Relaxed structures from a DFT study of Ge on Si's site at the intrinsic stacking fault on (111) in SiC (F-43m)

They can include metastable forms, forms that only their symmetry keeps from distorting, and reference structures, such as a clean host or a free molecule. Many lattices were held, and may come from another functional. Learned potentials proposed many of the starting structures, and made any amorphous part.

A periodic cell with the fault and a point defect at one site (132 C, 1 Ge and 131 Si atoms), relaxed in r2SCAN:
264
Lattice="9.2362 -5.3325 0 0 10.6651 0 0 0 27.6685" pbc="T T T"
C 4.618 -2.667 1.876
C 7.697 -2.667 1.876
C 0.001 0 1.876
C 3.079 0 1.876
C 6.157 0 1.875
C 1.539 2.666 1.876
C 4.618 2.666 1.876
C 7.697 2.666 1.876
C 0 5.332 1.876
C 3.079 5.332 1.875
C 6.158 5.332 1.877
C 1.539 7.999 1.876
Si 6.157 -3.555 2.504
Si 1.54 -0.889 2.503
Si 4.618 -0.889 2.503
Si 7.696 -0.889 2.502
Si 0 1.778 2.503
Si 3.079 1.778 2.503
Si 6.157 1.777 2.503
Si 1.539 4.444 2.503
Si 4.618 4.444 2.503
Si 7.698 4.444 2.502
Si 0 7.11 2.504
Si 3.079 7.109 2.502
C 6.157 -3.556 4.391
C 1.54 -0.889 4.389
C 4.618 -0.889 4.389
C 7.694 -0.888 4.388
C 0 1.778 4.389
C 3.079 1.778 4.39
C 6.158 1.778 4.389
C 1.539 4.443 4.389
C 4.618 4.444 4.389
C 7.699 4.445 4.388
C 0 7.11 4.39
C 3.078 7.107 4.388
Si 7.698 -4.443 5.017
Si 6.157 -1.778 5.017
Si 9.233 -1.776 5.013
Si 1.54 0.889 5.017
Si 4.618 0.889 5.016
Si 7.696 0.889 5.017
Si 3.079 3.555 5.016
Si 6.161 3.557 5.013
Si 1.539 6.22 5.017
Si 4.618 6.22 5.017
Si 0.001 8.888 5.017
Si 3.079 8.884 5.013
C 7.698 -4.443 6.904
C 6.155 -1.777 6.904
C 9.229 -1.774 6.896
C 1.54 0.889 6.904
C 4.618 0.889 6.904
C 7.695 0.89 6.904
C 3.079 3.554 6.904
C 6.164 3.559 6.896
C 1.539 6.219 6.904
C 4.619 6.219 6.904
C 0.002 8.888 6.904
C 3.079 8.88 6.896
Si 7.694 -2.665 7.531
Si 0.001 0 7.532
Si 3.079 -0.011 7.52
Si 6.157 0 7.532
Si 9.234 0.001 7.53
Si 1.53 2.672 7.52
Si 4.628 2.672 7.52
Si 7.699 2.668 7.531
Si 3.079 5.331 7.532
Si 6.16 5.334 7.531
Si 1.54 7.996 7.531
Si 4.618 7.996 7.531
C 7.687 -2.663 9.418
C 3.079 -0.066 9.395
C 0.002 0.001 9.419
C 6.155 0.001 9.419
C 9.229 0.006 9.418
C 1.482 2.699 9.395
C 4.675 2.699 9.395
C 7.706 2.67 9.418
C 3.079 5.33 9.419
C 6.165 5.339 9.418
C 1.537 7.989 9.418
C 4.62 7.989 9.418
Si 6.157 -3.555 10.045
Si 9.221 -3.552 10.044
Si 4.623 -0.903 10.044
Si 7.694 -0.887 10.046
Ge 3.078 1.777 10.045
Si 6.172 1.78 10.044
Si 7.699 4.445 10.046
Si 1.529 4.455 10.044
Si 4.628 4.455 10.044
Si 0 7.11 10.045
Si 3.079 7.107 10.046
Si 1.535 9.762 10.044
C 6.158 -3.555 11.932
C 1.54 -0.889 11.932
C 4.618 -0.889 11.932
C 7.697 -0.889 11.933
C 0 1.777 11.932
C 6.157 1.777 11.932
C 1.54 4.443 11.932
C 4.618 4.443 11.932
C 7.697 4.443 11.933
C 0 7.11 11.932
C 3.079 7.11 11.933
C 3.079 1.777 12.002
Si 7.696 -4.444 12.565
Si 3.079 -1.778 12.565
Si 6.158 -1.778 12.565
Si 1.534 0.885 12.579
Si 4.624 0.885 12.579
Si 7.697 0.889 12.565
Si 0 3.555 12.565
Si 3.079 3.561 12.579
Si 6.158 3.555 12.566
Si 1.54 6.221 12.565
Si 4.619 6.221 12.565
Si 0 8.887 12.565
C 7.696 -4.444 14.456
C 3.079 -1.777 14.457
C 6.158 -1.778 14.456
C 1.535 0.886 14.466
C 4.622 0.886 14.466
C 7.698 0.889 14.456
C 0.001 3.555 14.457
C 3.079 3.56 14.466
C 6.157 3.554 14.457
C 1.539 6.221 14.456
C 4.619 6.221 14.456
C 0 8.887 14.457
Si 6.158 -3.555 15.087
Si 9.234 -3.555 15.091
Si 4.619 -0.891 15.091
Si 7.697 -0.889 15.087
Si 3.079 1.777 15.089
Si 6.159 1.777 15.091
Si 1.539 4.445 15.091
Si 4.619 4.445 15.091
Si 7.697 4.444 15.088
Si 0 7.11 15.087
Si 3.079 7.11 15.087
Si 1.539 9.774 15.091
C 6.158 -3.556 16.979
C 4.618 -0.89 16.981
C 7.697 -0.889 16.979
C -0.001 1.778 16.981
C 3.079 1.777 16.98
C 6.159 1.778 16.981
C 1.539 4.444 16.981
C 4.62 4.444 16.981
C 7.697 4.444 16.979
C 0.001 7.11 16.979
C 3.079 7.109 16.979
C 1.54 9.775 16.981
Si 7.697 -4.444 17.606
Si 6.158 -1.778 17.605
Si 1.54 0.888 17.605
Si 4.619 0.888 17.606
Si 7.698 0.889 17.606
Si 0 3.555 17.606
Si 3.079 3.555 17.606
Si 6.159 3.555 17.607
Si 1.54 6.221 17.606
Si 4.619 6.221 17.606
Si 0 8.887 17.606
Si 3.079 8.886 17.606
C 7.697 -4.445 19.491
C 3.079 -1.778 19.491
C 6.158 -1.778 19.491
C 1.54 0.888 19.491
C 4.619 0.888 19.491
C 7.698 0.888 19.491
C 0 3.555 19.491
C 3.079 3.555 19.491
C 6.158 3.555 19.492
C 1.54 6.221 19.491
C 4.619 6.221 19.491
C 0 8.887 19.491
Si 4.619 -2.667 20.119
Si 7.697 -2.667 20.119
Si 0.001 -0.001 20.119
Si 3.079 -0.001 20.118
Si 6.158 -0.001 20.118
Si 1.54 2.666 20.119
Si 4.619 2.666 20.119
Si 7.697 2.666 20.119
Si 0 5.332 20.119
Si 3.079 5.332 20.118
Si 6.158 5.332 20.119
Si 1.54 7.998 20.119
C 4.618 -2.667 22.005
C 7.697 -2.667 22.005
C 0 0 22.005
C 3.079 0 22.005
C 6.158 0 22.005
C 1.54 2.666 22.005
C 4.619 2.666 22.005
C 7.697 2.666 22.005
C 0 5.332 22.005
C 3.079 5.332 22.005
C 6.158 5.332 22.005
C 1.539 7.999 22.005
Si 6.158 -3.555 22.632
Si 1.54 -0.889 22.632
Si 4.618 -0.889 22.632
Si 7.697 -0.889 22.632
Si 0 1.777 22.632
Si 3.079 1.777 22.632
Si 6.158 1.777 22.632
Si 1.54 4.443 22.632
Si 4.618 4.444 22.632
Si 7.697 4.443 22.632
Si 0 7.11 22.632
Si 3.079 7.11 22.632
C 6.158 -3.555 24.518
C 1.54 -0.889 24.518
C 4.618 -0.889 24.518
C 7.697 -0.889 24.518
C 0 1.777 24.518
C 3.079 1.777 24.517
C 6.158 1.777 24.518
C 1.54 4.443 24.518
C 4.618 4.444 24.518
C 7.697 4.443 24.518
C 0 7.11 24.518
C 3.079 7.11 24.518
Si 7.697 -4.444 25.145
Si 3.079 -1.778 25.145
Si 6.158 -1.778 25.145
Si 1.54 0.889 25.145
Si 4.618 0.889 25.145
Si 7.697 0.888 25.145
Si 0 3.555 25.145
Si 3.079 3.555 25.145
Si 6.158 3.555 25.145
Si 1.539 6.221 25.145
Si 4.618 6.221 25.145
Si 0 8.887 25.145
C 7.697 -4.444 27.032
C 3.079 -1.778 27.032
C 6.157 -1.778 27.031
C 1.54 0.889 27.031
C 4.618 0.889 27.031
C 7.697 0.888 27.032
C 0 3.555 27.031
C 3.079 3.555 27.031
C 6.158 3.555 27.032
C 1.539 6.221 27.031
C 4.618 6.221 27.031
C 0 8.887 27.032
Si 4.618 -2.667 27.658
Si 7.697 -2.667 27.658
Si 0 0 27.658
Si 3.079 0 27.658
Si 6.157 0 27.658
Si 1.54 2.666 27.658
Si 4.618 2.666 27.658
Si 7.697 2.666 27.658
Si 0 5.332 27.658
Si 3.079 5.332 27.658
Si 6.157 5.333 27.658
Si 1.539 7.998 27.658

A periodic cell with the fault and a point defect at one site (132 C, 1 Ge and 131 Si atoms), relaxed in r2SCAN:
264
Lattice="9.2362 -5.3325 0 0 10.6651 0 0 0 27.6685" pbc="T T T"
C 7.688 -2.663 1.876
C 3.079 -0.066 1.853
C 0.002 0.001 1.878
C 6.155 0.001 1.878
C 9.229 0.006 1.876
C 1.482 2.699 1.853
C 4.675 2.699 1.854
C 7.706 2.67 1.876
C 3.079 5.33 1.878
C 6.165 5.339 1.876
C 1.538 7.989 1.876
C 4.62 7.989 1.876
Si 6.157 -3.555 2.504
Si 9.222 -3.552 2.503
Si 4.623 -0.903 2.503
Si 7.694 -0.887 2.505
Ge 3.078 1.777 2.505
Si 6.172 1.78 2.503
Si 7.699 4.445 2.505
Si 1.53 4.455 2.503
Si 4.628 4.455 2.504
Si 0 7.11 2.505
Si 3.079 7.107 2.505
Si 1.534 9.762 2.503
C 6.158 -3.555 4.393
C 1.539 -0.889 4.392
C 4.618 -0.889 4.392
C 7.697 -0.889 4.393
C 0 1.777 4.392
C 6.157 1.777 4.392
C 1.54 4.444 4.392
C 4.618 4.444 4.392
C 7.697 4.444 4.393
C 0 7.11 4.393
C 3.079 7.11 4.393
C 3.079 1.777 4.463
Si 7.697 -4.444 5.021
Si 3.079 -1.778 5.02
Si 6.158 -1.778 5.021
Si 1.533 0.885 5.035
Si 4.624 0.885 5.035
Si 7.697 0.888 5.021
Si 0 3.555 5.02
Si 3.079 3.562 5.035
Si 6.157 3.555 5.02
Si 1.54 6.222 5.021
Si 4.618 6.222 5.021
Si -0.001 8.887 5.021
C 7.696 -4.444 6.908
C 3.078 -1.778 6.907
C 6.158 -1.778 6.908
C 1.535 0.886 6.918
C 4.622 0.886 6.918
C 7.697 0.888 6.908
C 0 3.554 6.907
C 3.079 3.56 6.918
C 6.157 3.555 6.907
C 1.54 6.221 6.908
C 4.618 6.222 6.908
C -0.001 8.887 6.908
Si 4.618 -2.666 7.535
Si 7.697 -2.667 7.535
Si 3.079 -0.001 7.538
Si 6.16 -0.002 7.54
Si 1.539 2.666 7.538
Si 4.619 2.666 7.538
Si 7.697 2.665 7.535
Si 0 5.332 7.535
Si 3.079 5.335 7.54
Si 6.157 5.332 7.535
Si 9.233 5.331 7.54
Si 1.539 7.999 7.535
C 4.618 -2.666 9.421
C 7.697 -2.667 9.422
C 3.079 -0.001 9.424
C 6.159 -0.001 9.425
C 1.539 2.666 9.424
C 4.619 2.666 9.424
C 7.697 2.666 9.421
C 0 5.332 9.421
C 3.079 5.334 9.425
C 6.157 5.332 9.421
C 9.235 5.331 9.425
C 1.539 7.999 9.421
Si 6.157 -3.555 10.048
Si 1.539 -0.889 10.049
Si 4.619 -0.889 10.049
Si 7.698 -0.89 10.049
Si 0 1.777 10.049
Si 3.079 1.777 10.049
Si 6.158 1.777 10.049
Si 1.539 4.444 10.049
Si 4.618 4.444 10.049
Si 7.696 4.443 10.049
Si 0 7.11 10.048
Si 3.079 7.111 10.049
C 6.157 -3.555 11.934
C 1.539 -0.889 11.935
C 4.618 -0.889 11.935
C 7.698 -0.89 11.935
C 0 1.777 11.935
C 3.079 1.777 11.935
C 6.158 1.777 11.935
C 1.539 4.443 11.935
C 4.618 4.444 11.935
C 7.696 4.443 11.935
C 0 7.11 11.934
C 3.079 7.11 11.935
Si 7.697 -4.444 12.566
Si 3.079 -1.778 12.566
Si 6.158 -1.778 12.566
Si 1.539 0.888 12.566
Si 4.618 0.888 12.566
Si 7.697 0.888 12.566
Si 0 3.554 12.566
Si 3.079 3.555 12.566
Si 6.157 3.554 12.566
Si 1.539 6.221 12.566
Si 4.618 6.221 12.566
Si 0 8.887 12.566
C 7.697 -4.444 14.456
C 3.079 -1.778 14.456
C 6.158 -1.778 14.456
C 1.539 0.888 14.456
C 4.618 0.888 14.456
C 7.697 0.888 14.456
C 0 3.555 14.456
C 3.079 3.555 14.456
C 6.157 3.555 14.456
C 1.539 6.221 14.456
C 4.618 6.221 14.456
C 0 8.887 14.456
Si 6.157 -3.555 15.086
Si 1.539 -0.889 15.086
Si 4.618 -0.889 15.087
Si 7.697 -0.889 15.086
Si 0 1.777 15.086
Si 3.079 1.777 15.086
Si 6.158 1.777 15.087
Si 1.54 4.443 15.086
Si 4.618 4.444 15.086
Si 7.697 4.443 15.086
Si 0 7.11 15.086
Si 3.079 7.11 15.086
C 6.158 -3.555 16.977
C 1.54 -0.889 16.977
C 4.619 -0.889 16.977
C 7.697 -0.889 16.977
C 0 1.777 16.977
C 3.079 1.777 16.977
C 6.158 1.777 16.977
C 1.54 4.443 16.977
C 4.618 4.443 16.977
C 7.697 4.443 16.977
C 0 7.11 16.977
C 3.079 7.11 16.977
Si 7.697 -4.444 17.603
Si 3.079 -1.778 17.603
Si 6.158 -1.778 17.603
Si 1.54 0.888 17.603
Si 4.618 0.888 17.603
Si 7.697 0.888 17.603
Si 0 3.554 17.603
Si 3.079 3.554 17.602
Si 6.158 3.555 17.603
Si 1.54 6.221 17.603
Si 4.618 6.221 17.603
Si 0 8.887 17.603
C 7.697 -4.444 19.488
C 3.079 -1.778 19.488
C 6.158 -1.778 19.488
C 1.54 0.888 19.488
C 4.619 0.888 19.488
C 7.698 0.888 19.488
C 0.001 3.555 19.488
C 3.079 3.554 19.488
C 6.158 3.555 19.488
C 1.54 6.221 19.488
C 4.619 6.221 19.488
C 0.001 8.887 19.488
Si 4.619 -2.667 20.116
Si 7.697 -2.667 20.116
Si 0.001 0 20.115
Si 3.079 0 20.116
Si 6.158 0 20.115
Si 1.54 2.666 20.115
Si 4.619 2.666 20.116
Si 7.698 2.666 20.116
Si 0.001 5.332 20.116
Si 3.079 5.332 20.115
Si 6.158 5.332 20.116
Si 1.54 7.998 20.116
C 4.619 -2.666 22.002
C 7.697 -2.666 22.002
C 0.001 0 22.001
C 3.079 0 22.002
C 6.158 0 22.002
C 1.54 2.666 22.002
C 4.619 2.666 22.002
C 7.697 2.666 22.002
C 0 5.332 22.002
C 3.079 5.332 22.001
C 6.158 5.332 22.002
C 1.54 7.999 22.002
Si 6.158 -3.555 22.629
Si 1.54 -0.889 22.629
Si 4.619 -0.889 22.629
Si 7.696 -0.888 22.628
Si 0.001 1.777 22.628
Si 3.079 1.777 22.629
Si 6.158 1.777 22.629
Si 1.54 4.443 22.628
Si 4.618 4.444 22.629
Si 7.698 4.444 22.628
Si 0 7.11 22.629
Si 3.079 7.109 22.628
C 6.158 -3.555 24.516
C 1.54 -0.889 24.515
C 4.618 -0.889 24.515
C 7.695 -0.887 24.513
C 0 1.778 24.514
C 3.079 1.778 24.515
C 6.158 1.778 24.515
C 1.539 4.443 24.514
C 4.618 4.443 24.515
C 7.699 4.445 24.513
C 0 7.11 24.516
C 3.079 7.108 24.513
Si 7.698 -4.443 25.142
Si 6.157 -1.777 25.143
Si 9.233 -1.776 25.139
Si 1.54 0.889 25.143
Si 4.618 0.889 25.143
Si 7.697 0.89 25.143
Si 3.079 3.555 25.143
Si 6.161 3.557 25.139
Si 1.54 6.22 25.142
Si 4.618 6.22 25.143
Si 0.001 8.888 25.143
Si 3.079 8.884 25.139
C 7.699 -4.442 27.03
C 6.155 -1.777 27.03
C 9.229 -1.774 27.022
C 1.54 0.889 27.031
C 4.618 0.889 27.031
C 7.695 0.89 27.03
C 3.079 3.554 27.031
C 6.165 3.559 27.022
C 1.539 6.219 27.03
C 4.619 6.219 27.03
C 0.002 8.888 27.03
C 3.079 8.88 27.022
Si 3.079 -0.011 27.647
Si 1.529 2.672 27.647
Si 4.628 2.672 27.647
Si 7.694 -2.665 27.657
Si 0.001 0.001 27.658
Si 6.157 0.001 27.658
Si 9.234 0.001 27.657
Si 7.7 2.668 27.657
Si 3.079 5.331 27.658
Si 6.16 5.334 27.657
Si 1.54 7.996 27.656
Si 4.618 7.996 27.657

A periodic cell with the fault and a point defect at one site (132 C, 1 Ge and 131 Si atoms), relaxed in r2SCAN:
264
Lattice="9.2362 -5.3325 0 0 10.6651 0 0 0 27.6685" pbc="T T T"
C 4.619 -2.666 1.879
C 7.697 -2.666 1.879
C 0 0 1.949
C 3.079 0 1.879
C 6.158 0 1.879
C 1.539 2.666 1.879
C 4.618 2.666 1.879
C 7.697 2.667 1.879
C 0 5.333 1.879
C 3.079 5.333 1.879
C 6.158 5.332 1.878
C 1.54 8 1.878
Si 6.158 -3.555 2.506
Si 1.546 -0.892 2.522
Si 4.619 -0.889 2.507
Si 7.697 -0.888 2.507
Si 0 1.785 2.521
Si 3.079 1.778 2.506
Si 6.157 1.778 2.507
Si 1.539 4.445 2.507
Si 4.618 4.443 2.507
Si 7.691 4.441 2.521
Si 0 7.111 2.507
Si 3.079 7.11 2.507
C 6.158 -3.555 4.394
C 1.544 -0.891 4.404
C 4.619 -0.889 4.394
C 7.697 -0.888 4.394
C 0 1.783 4.404
C 3.079 1.778 4.394
C 6.157 1.778 4.394
C 1.539 4.445 4.394
C 4.618 4.444 4.394
C 7.693 4.442 4.404
C 0 7.111 4.394
C 3.08 7.11 4.394
Si 7.697 -4.443 5.025
Si 3.082 -1.779 5.026
Si 6.158 -1.777 5.021
Si 1.54 0.889 5.025
Si 4.618 0.889 5.021
Si 7.697 0.89 5.021
Si 0 3.558 5.026
Si 3.078 3.555 5.021
Si 6.155 3.554 5.026
Si 1.54 6.222 5.021
Si 4.619 6.221 5.021
Si 0 8.887 5.025
C 7.697 -4.443 6.91
C 3.081 -1.778 6.911
C 6.158 -1.777 6.908
C 1.54 0.889 6.91
C 4.619 0.889 6.908
C 7.697 0.89 6.908
C 0.001 3.557 6.911
C 3.079 3.555 6.908
C 6.156 3.555 6.911
C 1.54 6.222 6.908
C 4.619 6.221 6.908
C 0 8.888 6.91
Si 4.62 -2.666 7.536
Si 7.697 -2.665 7.536
Si 0 0 7.536
Si 3.08 0 7.536
Si 6.158 0 7.535
Si 1.54 2.667 7.536
Si 4.618 2.666 7.536
Si 7.697 2.667 7.536
Si 0 5.334 7.536
Si 3.079 5.333 7.535
Si 6.158 5.333 7.536
Si 1.54 7.999 7.536
C 4.619 -2.666 9.422
C 7.697 -2.666 9.422
C 0.001 0 9.422
C 3.08 0 9.422
C 6.158 0 9.421
C 1.54 2.666 9.421
C 4.618 2.666 9.422
C 7.697 2.667 9.422
C 0.001 5.333 9.422
C 3.079 5.333 9.421
C 6.158 5.333 9.422
C 1.54 7.999 9.422
Si 6.158 -3.555 10.048
Si 1.54 -0.889 10.048
Si 4.619 -0.889 10.048
Si 7.697 -0.888 10.048
Si 0.001 1.778 10.048
Si 3.079 1.777 10.048
Si 6.158 1.778 10.048
Si 1.54 4.444 10.048
Si 4.618 4.444 10.048
Si 7.697 4.444 10.048
Si 0 7.111 10.048
Si 3.079 7.11 10.048
C 6.158 -3.555 11.934
C 1.54 -0.889 11.933
C 4.619 -0.889 11.933
C 7.697 -0.889 11.933
C 0.001 1.778 11.933
C 3.079 1.777 11.934
C 6.158 1.778 11.933
C 1.54 4.444 11.933
C 4.618 4.444 11.933
C 7.697 4.444 11.933
C 0 7.11 11.934
C 3.079 7.11 11.933
Si 7.697 -4.444 12.565
Si 3.079 -1.777 12.565
Si 6.158 -1.777 12.565
Si 1.54 0.889 12.565
Si 4.619 0.889 12.565
Si 7.697 0.889 12.565
Si 0 3.555 12.565
Si 3.079 3.555 12.565
Si 6.158 3.555 12.565
Si 1.54 6.221 12.565
Si 4.618 6.221 12.565
Si 0 8.888 12.565
C 7.697 -4.444 14.455
C 3.079 -1.778 14.455
C 6.158 -1.778 14.455
C 1.54 0.889 14.455
C 4.619 0.889 14.455
C 7.697 0.889 14.455
C 0 3.555 14.455
C 3.079 3.555 14.455
C 6.158 3.555 14.455
C 1.54 6.221 14.455
C 4.618 6.221 14.455
C 0 8.888 14.455
Si 6.158 -3.555 15.085
Si 1.54 -0.889 15.085
Si 4.619 -0.889 15.085
Si 7.697 -0.889 15.085
Si 0 1.777 15.085
Si 3.079 1.777 15.085
Si 6.158 1.778 15.085
Si 1.54 4.444 15.085
Si 4.619 4.444 15.085
Si 7.697 4.444 15.085
Si 0 7.11 15.085
Si 3.079 7.11 15.085
C 6.158 -3.555 16.976
C 1.54 -0.889 16.975
C 4.619 -0.889 16.976
C 7.698 -0.889 16.976
C 0.001 1.777 16.975
C 3.079 1.778 16.976
C 6.158 1.777 16.976
C 1.54 4.444 16.976
C 4.619 4.444 16.976
C 7.698 4.444 16.975
C 0.001 7.11 16.976
C 3.079 7.11 16.976
Si 7.698 -4.444 17.601
Si 3.079 -1.777 17.601
Si 6.158 -1.778 17.602
Si 1.54 0.889 17.602
Si 4.619 0.889 17.602
Si 7.697 0.889 17.602
Si 0.001 3.555 17.601
Si 3.08 3.555 17.602
Si 6.158 3.555 17.601
Si 1.54 6.221 17.602
Si 4.619 6.221 17.602
Si 0.001 8.888 17.602
C 7.698 -4.444 19.487
C 3.079 -1.777 19.486
C 6.158 -1.777 19.487
C 1.54 0.889 19.487
C 4.619 0.889 19.487
C 7.698 0.888 19.487
C 0.001 3.554 19.486
C 3.08 3.555 19.487
C 6.159 3.555 19.486
C 1.54 6.221 19.487
C 4.619 6.222 19.487
C 0.001 8.887 19.487
Si 4.618 -2.666 20.114
Si 7.698 -2.667 20.114
Si 0.001 0 20.115
Si 3.08 0 20.114
Si 6.158 0 20.115
Si 1.54 2.666 20.114
Si 4.62 2.667 20.114
Si 7.698 2.666 20.115
Si 0.001 5.331 20.114
Si 3.08 5.333 20.115
Si 6.159 5.333 20.114
Si 1.54 7.999 20.114
C 4.617 -2.665 21.999
C 7.697 -2.667 22.001
C 0.001 0 22.001
C 3.08 0.001 22.001
C 6.158 0 22.002
C 1.541 2.666 22.001
C 4.622 2.668 21.999
C 7.698 2.666 22.001
C 0.001 5.33 21.999
C 3.08 5.332 22.002
C 6.159 5.333 22.001
C 1.54 7.998 22.001
Si 6.155 -3.553 22.625
Si 1.54 -0.889 22.628
Si 4.618 -0.888 22.629
Si 7.697 -0.89 22.628
Si 0.001 1.777 22.628
Si 3.083 1.779 22.624
Si 6.159 1.778 22.629
Si 1.54 4.443 22.628
Si 4.62 4.445 22.629
Si 7.698 4.444 22.628
Si 0.001 7.106 22.625
Si 3.079 7.11 22.629
C 6.151 -3.551 24.507
C 1.539 -0.888 24.515
C 4.617 -0.887 24.515
C 7.697 -0.891 24.515
C 0 1.777 24.515
C 3.086 1.782 24.507
C 6.16 1.778 24.515
C 1.54 4.442 24.515
C 4.62 4.445 24.515
C 7.698 4.444 24.516
C 0.001 7.102 24.507
C 3.077 7.111 24.515
Si 7.688 -4.438 25.132
Si 3.078 -1.777 25.144
Si 6.156 -1.776 25.143
Si 1.55 0.894 25.132
Si 4.621 0.89 25.142
Si 7.698 0.886 25.143
Si 0.001 3.554 25.144
Si 3.082 3.556 25.142
Si 6.159 3.555 25.144
Si 1.54 6.218 25.142
Si 4.616 6.223 25.143
Si 0.001 8.876 25.132
C 7.64 -4.411 27.008
C 3.077 -1.776 27.032
C 6.151 -1.771 27.031
C 1.597 0.922 27.007
C 4.627 0.892 27.031
C 7.695 0.879 27.031
C 0 3.553 27.032
C 3.086 3.562 27.031
C 6.16 3.556 27.032
C 1.541 6.212 27.031
C 4.609 6.224 27.031
C 0.001 8.822 27.008
Si 4.616 -2.665 27.66
Si 7.687 -2.655 27.658
Ge 0 0 27.659
Si 3.094 0.003 27.658
Si 6.157 0 27.659
Si 1.55 2.678 27.658
Si 4.621 2.668 27.659
Si 7.692 2.652 27.658
Si 0 5.33 27.659
Si 3.079 5.333 27.659
Si 6.143 5.335 27.658
Si 1.545 7.985 27.658
